Relaxed structures from a DFT study of these cases:
- Mo(CO)6 adsorbed on a full inhibitor layer of 2,2,6,6-tetramethyl-3,5-heptanedione (enol) (bound by Hthd + OH* → C11H19O2* + H2O; 1.8 per nm²) on amorphous Al2O3 with 7.2 OH per nm²
- the reaction [C11H19O2]* + Mo(CO)6 → [C11H19O2]Mo(CO)5* + CO at a full inhibitor layer of 2,2,6,6-tetramethyl-3,5-heptanedione (enol) (bound by Hthd + OH* → C11H19O2* + H2O; 1.8 per nm²) on amorphous Al2O3 with 7.2 OH per nm²
- the reaction Mo(CO)6 → Mo(CO)5* + CO at a full inhibitor layer of 2,2,6,6-tetramethyl-3,5-heptanedione (enol) (bound by Hthd + OH* → C11H19O2* + H2O; 1.8 per nm²) on amorphous Al2O3 with 7.2 OH per nm²
- Mo(CO)6 adsorbed on a full inhibitor layer of 2,2,6,6-tetramethyl-3,5-heptanedione (enol) (bound by Hthd + OH* → C11H19O2* + H2O; 1.8 per nm²), less one molecule per cell, on amorphous Al2O3 with 7.2 OH per nm²
- the reaction Mo(CO)6 → Mo(CO)5* + CO at a full inhibitor layer of 2,2,6,6-tetramethyl-3,5-heptanedione (enol) (bound by Hthd + OH* → C11H19O2* + H2O; 1.8 per nm²), less one molecule per cell, on amorphous Al2O3 with 7.2 OH per nm²
- the reaction [C11H19O2]* + Mo(CO)6 → [C11H19O2]Mo(CO)5* + CO at a full inhibitor layer of 2,2,6,6-tetramethyl-3,5-heptanedione (enol) (bound by Hthd + OH* → C11H19O2* + H2O; 1.8 per nm²), less one molecule per cell, on amorphous Al2O3 with 7.2 OH per nm²

They can include metastable forms and reference structures, such as a clean host or a free molecule. Learned potentials proposed many of the starting structures, and made any amorphous part.

A slab (Al36C17H32MoO68), relaxed in r2SCAN+rVV10 with the first 52 atoms held:
154
Lattice="10.3634 0 0 -0.0736 10.699 0 0 0 30" pbc="T T F"
H 0.559 4.656 6
H 9.607 0.713 6.199
H 5.632 10.403 6.731
O 0.467 5.129 6.829
O 9.748 10.666 6.761
H 9.216 6.821 7.071
O 5.081 10.394 7.52
H 5.85 3.325 7.611
H 1.074 0.032 7.696
O 8.667 6.339 7.703
O 9.895 2.857 7.856
O 7.309 9.059 7.923
O 7.394 1.112 8.008
O 5.21 2.731 8.013
O 2.407 3.369 8.13
Al 9.449 4.684 8.081
Al 1.776 5.05 8.104
O 2.843 6.349 8.106
Al 8.641 10.293 8.097
O 1.708 0.529 8.281
Al 1.059 2.227 8.485
Al 5.694 1.061 8.626
O 7.882 4.029 8.639
O 9.609 8.793 8.656
Al 8.473 2.212 8.85
Al 5.698 9.097 8.78
Al 8.071 7.672 8.858
O 3.776 9.044 9.201
Al 3.864 3.176 9.336
O 0.419 4.942 9.326
O 9.387 0.712 9.424
Al 3.141 7.388 9.432
O 4.031 1.361 9.509
O 6.329 7.542 9.528
Al 2.936 10.63 9.5
O 5.972 10.427 9.972
Al 6.879 4.149 10.114
O 0.801 2.328 10.245
O 5.134 4.168 10.174
Al 10.305 8.272 10.16
O 1.593 7.613 10.329
O 9.011 7.104 10.36
O 7.605 2.534 10.503
O 2.728 4.054 10.619
Al 0.226 0.58 10.739
O 4.096 6.629 10.674
Al 0.954 4.024 10.781
O 1.936 10.629 10.955
O 7.274 5.504 11.122
Al 5.875 6.843 11.183
O 9.971 9.604 11.252
Al 4.009 4.947 11.604
Al 5.901 10.113 11.638
Al 8.887 5.937 11.696
O 10.05 4.577 11.926
Al 8.018 1.821 12.085
Al 1.986 7.275 12.087
O 9.729 1.299 12.217
O 6.397 8.438 12.181
O 4.403 10.505 12.501
O 6.889 0.556 12.579
O 2.483 5.658 12.566
O 5.233 5.977 12.629
O 4.54 3.554 12.741
O 0.266 7.435 12.672
Al 2.559 10.403 12.696
Al 10.104 9.136 12.9
O 2.718 8.547 13.078
O 7.64 3.141 13.153
O 2.37 1.397 13.359
O 8.629 5.94 13.515
O 0.861 10.252 13.56
Al 0.386 1.241 13.729
Al 3.533 2.588 13.828
Al 6.029 3.336 13.757
Al 9.709 4.354 13.788
Al 7.073 8.481 13.859
Al 5.375 0.23 14.026
O 8.825 8.662 13.993
O 0.44 2.984 14.066
Al 2.293 5.361 14.308
Al 5.136 6.132 14.338
O 5.109 1.907 14.492
H 1.296 3.27 14.52
O 0.576 5.527 14.544
Al 9.976 7.035 14.466
O 2.742 3.779 14.806
O 6.505 7.133 14.812
O 6.639 9.964 14.759
O 6.069 4.702 14.91
O 3.5 6.592 14.879
Al 2.855 8.349 14.948
O 3.915 9.968 14.921
O 9.424 1.062 15.009
Al 7.661 5.61 15.086
O 0.972 8.067 15.197
O 8.701 4.114 15.311
Al 8.108 10.617 15.56
H 0.692 8.62 15.936
H 3.906 10.146 15.873
O 8.866 6.718 15.95
Al 8.951 2.583 16.15
O 7.518 1.42 16.344
H 2.366 1.694 16.274
H 8.59 7.566 16.351
O 3.024 8.584 16.725
O 8.61 9.412 16.731
H 6.778 1.558 16.936
O 0.252 2.476 16.904
H 2.501 4.117 17.169
H 2.603 7.886 17.23
C 2.719 1.4 17.26
H 3.805 1.492 17.268
H 2.454 0.353 17.433
H 8.933 9.684 17.59
O 5.439 10.529 17.606
O 5.329 6.121 17.656
O 8.318 3.273 17.819
C 0.633 2.459 18.126
C 2.711 3.737 18.169
C 2.133 2.316 18.336
H 3.795 3.699 18.293
C 5.307 9.749 18.432
C 5.247 6.914 18.471
H 6.143 3.579 18.899
H 2.297 4.418 18.918
C 8.815 3.125 18.98
C 10.119 2.66 19.193
H 7.732 5.539 19.184
C 2.499 1.774 19.718
O 1.969 8.503 19.734
H 3.581 1.617 19.759
H 6.382 2.093 19.835
C 3.107 8.448 19.796
H 2.011 0.817 19.917
C 6.483 3.183 19.856
Mo 5.161 8.374 19.929
C 7.208 8.405 20.031
C 7.934 3.592 20.134
C 8.044 5.126 20.144
O 8.348 8.477 20.068
H 0.131 2.583 20.199
H 9.071 5.445 20.334
H 2.245 2.47 20.52
H 5.831 3.563 20.645
H 7.408 5.535 20.932
C 5.102 9.876 21.32
C 5.029 6.938 21.394
H 8.396 1.945 21.486
C 8.369 3.037 21.49
H 9.351 3.407 21.789
O 5.152 0.038 22.072
O 4.955 6.127 22.197
H 7.655 3.353 22.253

A slab (Al36C17H32MoO68), relaxed in r2SCAN+rVV10 with the first 52 atoms held:
154
Lattice="10.3634 0 0 -0.0736 10.699 0 0 0 30" pbc="T T F"
H 0.559 4.656 6
H 9.607 0.713 6.199
H 5.632 10.403 6.731
O 0.467 5.129 6.829
O 9.748 10.666 6.761
H 9.216 6.821 7.071
O 5.081 10.394 7.52
H 5.85 3.325 7.611
H 1.074 0.032 7.696
O 8.667 6.339 7.703
O 9.895 2.857 7.856
O 7.309 9.059 7.923
O 7.394 1.112 8.008
O 5.21 2.731 8.013
O 2.407 3.369 8.13
Al 9.449 4.684 8.081
Al 1.776 5.05 8.104
O 2.843 6.349 8.106
Al 8.641 10.293 8.097
O 1.708 0.529 8.281
Al 1.059 2.227 8.485
Al 5.694 1.061 8.626
O 7.882 4.029 8.639
O 9.609 8.793 8.656
Al 8.473 2.212 8.85
Al 5.698 9.097 8.78
Al 8.071 7.672 8.858
O 3.776 9.044 9.201
Al 3.864 3.176 9.336
O 0.419 4.942 9.326
O 9.387 0.712 9.424
Al 3.141 7.388 9.432
O 4.031 1.361 9.509
O 6.329 7.542 9.528
Al 2.936 10.63 9.5
O 5.972 10.427 9.972
Al 6.879 4.149 10.114
O 0.801 2.328 10.245
O 5.134 4.168 10.174
Al 10.305 8.272 10.16
O 1.593 7.613 10.329
O 9.011 7.104 10.36
O 7.605 2.534 10.503
O 2.728 4.054 10.619
Al 0.226 0.58 10.739
O 4.096 6.629 10.674
Al 0.954 4.024 10.781
O 1.936 10.629 10.955
O 7.274 5.504 11.122
Al 5.875 6.843 11.183
O 9.971 9.604 11.252
Al 4.009 4.947 11.604
Al 5.904 10.115 11.639
Al 8.888 5.937 11.696
O 10.048 4.576 11.926
Al 8.021 1.823 12.085
Al 1.983 7.274 12.085
O 9.732 1.299 12.217
O 6.398 8.436 12.178
O 4.406 10.503 12.501
O 6.894 0.558 12.578
O 2.481 5.658 12.564
O 5.231 5.978 12.632
O 4.546 3.553 12.739
O 0.259 7.432 12.669
Al 2.561 10.402 12.693
Al 10.104 9.136 12.9
O 2.715 8.546 13.074
O 7.647 3.144 13.157
O 2.371 1.398 13.356
O 8.626 5.937 13.518
O 0.865 10.25 13.558
Al 0.395 1.241 13.727
Al 3.534 2.589 13.823
Al 6.032 3.333 13.759
Al 9.702 4.348 13.79
Al 7.069 8.474 13.857
Al 5.372 0.228 14.029
O 8.821 8.672 13.996
O 0.442 2.984 14.065
Al 2.29 5.364 14.305
Al 5.132 6.132 14.342
O 5.107 1.906 14.491
H 1.296 3.273 14.518
O 0.573 5.525 14.544
Al 9.972 7.03 14.466
O 2.745 3.782 14.801
O 6.504 7.129 14.813
O 6.633 9.955 14.754
O 6.066 4.7 14.915
O 3.493 6.599 14.878
Al 2.844 8.354 14.944
O 3.91 9.971 14.92
O 9.441 1.054 15.009
Al 7.659 5.605 15.09
O 0.959 8.069 15.192
O 8.701 4.108 15.322
Al 8.118 10.602 15.535
H 0.664 8.655 15.9
H 3.883 10.158 15.87
O 8.864 6.715 15.95
Al 8.954 2.565 16.15
O 7.508 1.408 16.295
H 2.403 1.753 16.285
H 8.59 7.563 16.353
O 2.99 8.611 16.72
O 8.632 9.408 16.715
H 6.772 1.536 16.893
O 0.26 2.476 16.911
H 2.633 4.187 17.128
H 2.52 7.944 17.223
C 2.737 1.472 17.281
H 3.826 1.53 17.299
H 2.437 0.437 17.474
O 5.065 6.3 17.605
H 8.89 9.69 17.594
O 5.467 10.573 17.678
O 8.29 3.191 17.827
C 0.67 2.596 18.117
C 2.796 3.825 18.144
C 2.17 2.429 18.33
H 3.876 3.756 18.305
C 4.985 7.047 18.461
C 5.245 9.822 18.512
H 6.426 4.426 18.817
H 2.384 4.54 18.861
C 8.833 3.206 18.977
C 10.185 2.915 19.179
H 6.479 2.009 19.435
H 7.572 5.574 19.514
O 1.754 8.835 19.631
C 2.513 1.908 19.729
C 6.984 4.677 19.718
C 2.88 8.686 19.74
H 3.587 1.703 19.774
H 1.981 0.981 19.955
Mo 4.913 8.45 19.979
C 7.889 3.515 20.134
H 0.231 2.973 20.172
C 6.939 8.295 20.235
C 7.026 2.258 20.347
O 8.073 8.242 20.374
H 2.293 2.636 20.512
H 6.277 4.898 20.521
H 7.639 1.4 20.633
H 6.3 2.438 21.143
H 9.283 4.717 21.297
C 8.614 3.864 21.432
C 4.584 6.996 21.396
C 4.872 9.92 21.403
H 9.196 3.024 21.815
O 4.922 0.058 22.182
H 7.88 4.129 22.196
O 4.402 6.181 22.176

A slab (Al36C17H32MoO68), relaxed in r2SCAN+rVV10 with the first 52 atoms held:
154
Lattice="10.3634 0 0 -0.0736 10.699 0 0 0 30" pbc="T T F"
H 0.559 4.656 6
H 9.607 0.713 6.199
H 5.632 10.403 6.731
O 0.467 5.129 6.829
O 9.748 10.666 6.761
H 9.216 6.821 7.071
O 5.081 10.394 7.52
H 5.85 3.325 7.611
H 1.074 0.032 7.696
O 8.667 6.339 7.703
O 9.895 2.857 7.856
O 7.309 9.059 7.923
O 7.394 1.112 8.008
O 5.21 2.731 8.013
O 2.407 3.369 8.13
Al 9.449 4.684 8.081
Al 1.776 5.05 8.104
O 2.843 6.349 8.106
Al 8.641 10.293 8.097
O 1.708 0.529 8.281
Al 1.059 2.227 8.485
Al 5.694 1.061 8.626
O 7.882 4.029 8.639
O 9.609 8.793 8.656
Al 8.473 2.212 8.85
Al 5.698 9.097 8.78
Al 8.071 7.672 8.858
O 3.776 9.044 9.201
Al 3.864 3.176 9.336
O 0.419 4.942 9.326
O 9.387 0.712 9.424
Al 3.141 7.388 9.432
O 4.031 1.361 9.509
O 6.329 7.542 9.528
Al 2.936 10.63 9.5
O 5.972 10.427 9.972
Al 6.879 4.149 10.114
O 0.801 2.328 10.245
O 5.134 4.168 10.174
Al 10.305 8.272 10.16
O 1.593 7.613 10.329
O 9.011 7.104 10.36
O 7.605 2.534 10.503
O 2.728 4.054 10.619
Al 0.226 0.58 10.739
O 4.096 6.629 10.674
Al 0.954 4.024 10.781
O 1.936 10.629 10.955
O 7.274 5.504 11.122
Al 5.875 6.843 11.183
O 9.971 9.604 11.252
Al 4.009 4.947 11.604
Al 5.896 10.113 11.638
Al 8.884 5.934 11.694
O 10.057 4.581 11.929
Al 8.011 1.819 12.087
Al 1.994 7.278 12.091
O 9.727 1.305 12.215
O 6.393 8.439 12.179
O 4.4 10.51 12.501
O 6.891 0.546 12.581
O 2.485 5.657 12.569
O 5.238 5.971 12.624
O 0.282 7.453 12.689
Al 2.555 10.407 12.699
O 4.526 3.559 12.75
Al 10.102 9.149 12.901
O 7.615 3.136 13.146
O 2.73 8.548 13.081
O 2.365 1.403 13.357
O 8.645 5.956 13.509
O 0.86 10.26 13.561
Al 0.376 1.247 13.731
Al 3.525 2.588 13.837
Al 6.017 3.341 13.759
Al 9.74 4.375 13.791
Al 7.076 8.492 13.854
Al 5.365 0.235 14.026
O 8.826 8.678 13.995
O 0.445 2.987 14.09
Al 2.306 5.356 14.315
Al 5.15 6.132 14.332
O 5.102 1.91 14.498
H 1.308 3.266 14.542
O 0.59 5.541 14.55
Al 9.994 7.054 14.47
O 2.737 3.772 14.828
O 6.517 7.136 14.796
O 6.621 9.966 14.767
O 6.077 4.707 14.913
O 3.517 6.58 14.871
Al 2.88 8.34 14.948
O 3.891 9.987 14.924
O 9.399 1.072 14.996
Al 7.671 5.621 15.074
O 1.004 8.076 15.213
O 8.71 4.13 15.281
Al 8.091 10.63 15.559
O 8.877 6.733 15.947
H 3.908 10.151 15.877
H 0.776 8.515 16.04
Al 8.911 2.605 16.137
H 8.587 7.58 16.341
O 7.503 1.433 16.353
H 1.781 0.575 16.714
O 3.118 8.508 16.725
O 8.552 9.426 16.745
H 6.713 1.598 16.867
O 0.132 2.4 17.001
H 2.669 2.948 17.026
H 2.845 7.726 17.206
O 5.277 0.192 17.574
H 8.961 9.704 17.566
O 8.211 3.425 17.738
O 5.591 6.489 17.651
C 1.854 0.4 17.788
H 2.726 10.606 17.996
C 2.795 2.715 18.083
H 0.99 10.397 18.075
H 3.793 2.297 18.232
C 0.371 2.28 18.258
C 5.269 10.107 18.407
C 5.504 7.281 18.465
C 1.74 1.711 18.574
H 2.734 3.648 18.651
H 6.055 4.095 18.676
C 8.62 3.289 18.93
H 7.972 5.845 18.902
C 9.825 2.642 19.247
C 6.295 3.774 19.689
H 6.017 2.72 19.79
C 8.158 5.461 19.906
O 2.188 8.413 19.922
C 3.319 8.556 19.906
Mo 5.373 8.748 19.916
C 7.417 8.918 19.916
O 8.554 9.04 19.912
C 7.781 3.972 20.003
C 1.953 1.427 20.059
H 9.215 5.61 20.135
H 2.947 0.995 20.196
H 10.103 2.52 20.279
H 1.223 0.713 20.447
H 5.686 4.344 20.394
H 7.571 6.036 20.624
H 1.909 2.338 20.66
C 5.27 10.274 21.277
C 8.07 3.467 21.416
C 5.426 7.374 21.447
H 7.916 2.389 21.496
H 9.087 3.698 21.736
O 5.305 0.448 22.015
H 7.389 3.954 22.117
O 5.433 6.619 22.305

A slab (Al36C11H32O62), relaxed in r2SCAN+rVV10 with the first 52 atoms held:
141
Lattice="10.3634 0 0 -0.0736 10.699 0 0 0 30" pbc="T T F"
H 0.559 4.656 6
H 9.607 0.713 6.199
H 5.632 10.403 6.731
O 0.467 5.129 6.829
O 9.748 10.666 6.761
H 9.216 6.821 7.071
O 5.081 10.394 7.52
H 5.85 3.325 7.611
H 1.074 0.032 7.696
O 8.667 6.339 7.703
O 9.895 2.857 7.856
O 7.309 9.059 7.923
O 7.394 1.112 8.008
O 5.21 2.731 8.013
O 2.407 3.369 8.13
Al 9.449 4.684 8.081
Al 1.776 5.05 8.104
O 2.843 6.349 8.106
Al 8.641 10.293 8.097
O 1.708 0.529 8.281
Al 1.059 2.227 8.485
Al 5.694 1.061 8.626
O 7.882 4.029 8.639
O 9.609 8.793 8.656
Al 8.473 2.212 8.85
Al 5.698 9.097 8.78
Al 8.071 7.672 8.858
O 3.776 9.044 9.201
Al 3.864 3.176 9.336
O 0.419 4.942 9.326
O 9.387 0.712 9.424
Al 3.141 7.388 9.432
O 4.031 1.361 9.509
O 6.329 7.542 9.528
Al 2.936 10.63 9.5
O 5.972 10.427 9.972
Al 6.879 4.149 10.114
O 0.801 2.328 10.245
O 5.134 4.168 10.174
Al 10.305 8.272 10.16
O 1.593 7.613 10.329
O 9.011 7.104 10.36
O 7.605 2.534 10.503
O 2.728 4.054 10.619
Al 0.226 0.58 10.739
O 4.096 6.629 10.674
Al 0.954 4.024 10.781
O 1.936 10.629 10.955
O 7.274 5.504 11.122
Al 5.875 6.843 11.183
O 9.971 9.604 11.252
Al 4.009 4.947 11.604
Al 5.895 10.113 11.639
Al 8.887 5.933 11.693
O 10.056 4.576 11.927
Al 8.011 1.817 12.086
Al 1.991 7.28 12.089
O 9.726 1.304 12.213
O 6.391 8.438 12.185
O 4.401 10.511 12.502
O 6.892 0.545 12.581
O 2.491 5.664 12.574
O 5.237 5.975 12.629
O 4.53 3.558 12.743
O 0.272 7.442 12.677
Al 2.557 10.408 12.697
Al 10.102 9.142 12.902
O 7.617 3.142 13.138
O 2.719 8.552 13.081
O 2.371 1.399 13.358
O 8.641 5.942 13.509
O 0.855 10.259 13.561
Al 0.371 1.241 13.731
Al 3.531 2.587 13.83
Al 6.019 3.344 13.753
Al 9.733 4.354 13.784
Al 7.072 8.491 13.863
Al 5.372 0.233 14.03
O 8.823 8.672 13.996
O 0.452 2.978 14.08
Al 2.305 5.366 14.318
Al 5.146 6.142 14.337
O 5.112 1.913 14.494
H 1.316 3.265 14.52
O 0.586 5.523 14.543
Al 9.991 7.035 14.461
O 2.746 3.779 14.819
O 6.521 7.133 14.809
O 6.636 9.971 14.776
O 6.071 4.707 14.915
O 3.514 6.596 14.893
O 3.924 9.977 14.923
O 9.373 1.075 14.982
Al 2.855 8.356 14.955
Al 7.674 5.602 15.07
O 0.985 8.063 15.19
O 8.709 4.096 15.278
Al 8.119 10.591 15.574
O 8.886 6.707 15.942
H 3.942 10.071 15.89
H 0.76 8.5 16.021
Al 8.925 2.563 16.149
H 8.61 7.564 16.329
H 2.679 1.844 16.406
O 7.556 1.353 16.476
O 3.013 8.64 16.72
O 8.672 9.369 16.705
O 0.185 2.353 16.975
H 6.84 1.515 17.089
H 3.13 4.235 17.153
H 2.91 7.883 17.297
C 2.669 1.556 17.456
H 2.077 0.646 17.558
H 8.788 9.627 17.62
O 8.282 3.446 17.722
H 3.695 1.329 17.761
H 7.175 6.295 17.809
C 0.71 3.064 17.904
C 3.056 3.917 18.193
C 2.132 2.696 18.321
H 6.356 4.794 18.273
H 4.057 3.642 18.536
C 8.985 4.203 18.467
C 0.013 4.077 18.565
C 6.935 5.637 18.647
H 2.714 4.753 18.806
H 9.424 6.899 18.844
H 0.545 4.69 19.273
H 6.315 6.208 19.341
C 8.211 5.173 19.359
C 9.044 6.399 19.738
C 2.093 2.236 19.789
H 1.408 1.395 19.919
H 3.091 1.911 20.09
H 8.416 7.104 20.288
H 7.222 3.516 20.371
H 9.889 6.146 20.38
H 1.778 3.04 20.456
C 7.827 4.388 20.625
H 8.716 4.048 21.16
H 7.245 5.027 21.293

A slab (Al36C11H32O62), relaxed in r2SCAN+rVV10 with the first 52 atoms held:
141
Lattice="10.3634 0 0 -0.0736 10.699 0 0 0 30" pbc="T T F"
H 0.559 4.656 6
H 9.607 0.713 6.199
H 5.632 10.403 6.731
O 0.467 5.129 6.829
O 9.748 10.666 6.761
H 9.216 6.821 7.071
O 5.081 10.394 7.52
H 5.85 3.325 7.611
H 1.074 0.032 7.696
O 8.667 6.339 7.703
O 9.895 2.857 7.856
O 7.309 9.059 7.923
O 7.394 1.112 8.008
O 5.21 2.731 8.013
O 2.407 3.369 8.13
Al 9.449 4.684 8.081
Al 1.776 5.05 8.104
O 2.843 6.349 8.106
Al 8.641 10.293 8.097
O 1.708 0.529 8.281
Al 1.059 2.227 8.485
Al 5.694 1.061 8.626
O 7.882 4.029 8.639
O 9.609 8.793 8.656
Al 8.473 2.212 8.85
Al 5.698 9.097 8.78
Al 8.071 7.672 8.858
O 3.776 9.044 9.201
Al 3.864 3.176 9.336
O 0.419 4.942 9.326
O 9.387 0.712 9.424
Al 3.141 7.388 9.432
O 4.031 1.361 9.509
O 6.329 7.542 9.528
Al 2.936 10.63 9.5
O 5.972 10.427 9.972
Al 6.879 4.149 10.114
O 0.801 2.328 10.245
O 5.134 4.168 10.174
Al 10.305 8.272 10.16
O 1.593 7.613 10.329
O 9.011 7.104 10.36
O 7.605 2.534 10.503
O 2.728 4.054 10.619
Al 0.226 0.58 10.739
O 4.096 6.629 10.674
Al 0.954 4.024 10.781
O 1.936 10.629 10.955
O 7.274 5.504 11.122
Al 5.875 6.843 11.183
O 9.971 9.604 11.252
Al 4.009 4.947 11.604
Al 5.883 10.109 11.636
Al 8.887 5.93 11.691
O 10.052 4.57 11.921
Al 8.007 1.815 12.086
Al 2.001 7.282 12.091
O 9.72 1.293 12.222
O 6.386 8.445 12.194
O 4.394 10.521 12.503
O 6.875 0.548 12.58
O 2.497 5.666 12.578
O 5.24 5.974 12.628
O 4.532 3.555 12.743
O 0.286 7.44 12.673
Al 2.552 10.407 12.691
Al 10.1 9.136 12.896
O 7.621 3.137 13.143
O 2.718 8.563 13.083
O 2.378 1.381 13.387
O 8.64 5.93 13.503
O 0.849 10.249 13.569
Al 0.359 1.228 13.749
Al 3.534 2.584 13.833
Al 6.021 3.347 13.758
Al 9.726 4.345 13.778
Al 7.086 8.502 13.872
Al 5.408 0.241 14.013
O 8.835 8.623 13.971
O 0.448 2.967 14.074
Al 2.304 5.372 14.325
Al 5.153 6.148 14.336
Al 9.991 7.029 14.44
O 5.116 1.91 14.495
H 1.313 3.261 14.508
O 0.579 5.506 14.535
O 2.742 3.777 14.814
O 6.526 7.14 14.811
O 6.679 9.997 14.784
O 6.075 4.713 14.914
O 3.525 6.6 14.889
O 4.04 9.885 14.935
O 9.379 1.08 15.023
Al 2.866 8.343 14.957
Al 7.678 5.609 15.07
O 1.008 8.015 15.196
O 8.712 4.105 15.282
Al 8.097 10.646 15.648
O 8.893 6.715 15.94
H 4.195 9.886 15.891
Al 8.958 2.6 16.176
H 0.987 7.982 16.162
H 8.596 7.573 16.309
H 2.701 1.704 16.385
O 7.554 1.438 16.505
O 2.969 8.478 16.757
O 8.547 9.396 16.776
O 0.225 2.349 16.972
H 3.281 4.072 17.093
H 6.892 1.596 17.177
H 2.656 9.269 17.199
C 2.655 1.433 17.439
H 1.965 0.592 17.539
H 9.172 9.602 17.472
H 3.652 1.117 17.76
O 8.381 3.519 17.758
H 7.176 6.212 17.845
C 0.796 3.052 17.884
C 3.197 3.774 18.138
C 2.201 2.616 18.294
H 4.182 3.443 18.481
C 0.153 4.098 18.539
C 9.125 4.266 18.472
H 6.446 4.781 18.586
H 9.53 6.971 18.574
H 2.912 4.643 18.733
C 7.059 5.66 18.78
H 0.72 4.704 19.228
C 8.421 5.283 19.369
H 6.528 6.312 19.476
C 9.261 6.552 19.546
C 2.142 2.177 19.768
H 1.397 1.391 19.916
H 3.116 1.785 20.069
H 10.175 6.371 20.113
H 8.677 7.296 20.093
H 1.891 3.011 20.424
H 7.63 3.685 20.623
C 8.216 4.6 20.733
H 9.172 4.341 21.191
H 7.68 5.273 21.406

A slab (Al36C17H32MoO68), relaxed in r2SCAN+rVV10 with the first 52 atoms held:
154
Lattice="10.3634 0 0 -0.0736 10.699 0 0 0 30" pbc="T T F"
H 0.559 4.656 6
H 9.607 0.713 6.199
H 5.632 10.403 6.731
O 0.467 5.129 6.829
O 9.748 10.666 6.761
H 9.216 6.821 7.071
O 5.081 10.394 7.52
H 5.85 3.325 7.611
H 1.074 0.032 7.696
O 8.667 6.339 7.703
O 9.895 2.857 7.856
O 7.309 9.059 7.923
O 7.394 1.112 8.008
O 5.21 2.731 8.013
O 2.407 3.369 8.13
Al 9.449 4.684 8.081
Al 1.776 5.05 8.104
O 2.843 6.349 8.106
Al 8.641 10.293 8.097
O 1.708 0.529 8.281
Al 1.059 2.227 8.485
Al 5.694 1.061 8.626
O 7.882 4.029 8.639
O 9.609 8.793 8.656
Al 8.473 2.212 8.85
Al 5.698 9.097 8.78
Al 8.071 7.672 8.858
O 3.776 9.044 9.201
Al 3.864 3.176 9.336
O 0.419 4.942 9.326
O 9.387 0.712 9.424
Al 3.141 7.388 9.432
O 4.031 1.361 9.509
O 6.329 7.542 9.528
Al 2.936 10.63 9.5
O 5.972 10.427 9.972
Al 6.879 4.149 10.114
O 0.801 2.328 10.245
O 5.134 4.168 10.174
Al 10.305 8.272 10.16
O 1.593 7.613 10.329
O 9.011 7.104 10.36
O 7.605 2.534 10.503
O 2.728 4.054 10.619
Al 0.226 0.58 10.739
O 4.096 6.629 10.674
Al 0.954 4.024 10.781
O 1.936 10.629 10.955
O 7.274 5.504 11.122
Al 5.875 6.843 11.183
O 9.971 9.604 11.252
Al 4.009 4.947 11.604
Al 5.895 10.116 11.643
Al 8.882 5.934 11.706
O 10.055 4.583 11.932
Al 8.02 1.821 12.088
Al 1.993 7.28 12.089
O 9.731 1.298 12.209
O 6.399 8.443 12.18
O 4.402 10.488 12.541
O 6.886 0.556 12.583
O 2.485 5.661 12.558
O 5.234 5.969 12.613
O 4.555 3.543 12.732
O 0.277 7.453 12.682
Al 2.549 10.4 12.698
Al 10.101 9.151 12.896
O 2.725 8.546 13.096
O 7.655 3.139 13.164
O 2.376 1.387 13.365
O 8.637 5.945 13.533
O 0.855 10.259 13.572
Al 0.371 1.254 13.731
Al 3.543 2.579 13.813
Al 6.04 3.332 13.761
Al 9.698 4.365 13.81
Al 7.084 8.489 13.856
Al 5.385 0.224 14.048
O 8.833 8.689 13.997
O 0.441 2.995 14.07
Al 2.305 5.349 14.296
Al 5.159 6.122 14.314
O 5.108 1.897 14.497
H 1.306 3.273 14.512
Al 9.995 7.047 14.456
O 0.596 5.545 14.555
O 2.75 3.771 14.781
O 6.508 7.142 14.787
O 6.642 9.964 14.779
O 6.076 4.702 14.897
O 3.521 6.575 14.856
O 9.391 1.084 14.972
Al 2.881 8.306 14.963
O 3.925 9.897 15.014
Al 7.658 5.629 15.173
O 0.998 8.103 15.237
O 8.706 4.128 15.344
Al 8.126 10.622 15.563
H 0.62 8.796 15.797
O 8.915 6.763 15.928
H 3.931 10.114 15.956
Al 8.935 2.592 16.193
O 7.53 1.392 16.399
H 8.661 7.608 16.353
H 2.697 2.617 16.663
O 8.723 9.42 16.698
H 1.628 0.327 16.753
O 3.045 8.298 16.824
O 0.2 2.352 16.96
H 6.882 1.473 17.1
H 2.233 7.901 17.152
O 6.662 6.038 17.337
H 8.751 9.661 17.626
C 2.941 2.502 17.715
C 5.841 6.79 17.659
C 1.871 0.261 17.817
H 3.92 2.021 17.805
O 8.285 3.307 17.84
C 0.407 5.577 17.869
H 2.776 10.494 17.927
H 3.018 3.498 18.149
O 0.722 6.635 18.118
C 0.513 2.24 18.204
C 5.408 9.697 18.349
H 1.064 10.306 18.301
C 1.893 1.659 18.449
O 6.002 10.684 18.416
Mo 4.445 7.921 18.579
H 6.19 4.053 18.875
C 8.749 3.136 19.01
C 10.013 2.567 19.241
C 3.605 6.174 19.223
H 8.107 5.7 19.431
H 6.109 2.505 19.724
C 6.415 3.551 19.814
O 3.207 5.248 19.77
C 2.263 1.565 19.926
C 3.075 8.742 19.877
H 3.263 1.132 20.016
C 7.902 3.657 20.165
C 5.586 7.771 20.163
H -0.013 2.439 20.254
C 8.294 5.134 20.344
H 2.291 2.553 20.389
H 1.579 0.928 20.488
H 5.82 4.008 20.607
H 9.353 5.228 20.6
O 2.375 9.058 20.725
H 7.706 5.577 21.149
O 6.252 7.73 21.106
H 8.015 1.828 21.352
C 8.165 2.904 21.472
H 9.173 3.073 21.852
H 7.468 3.259 22.233
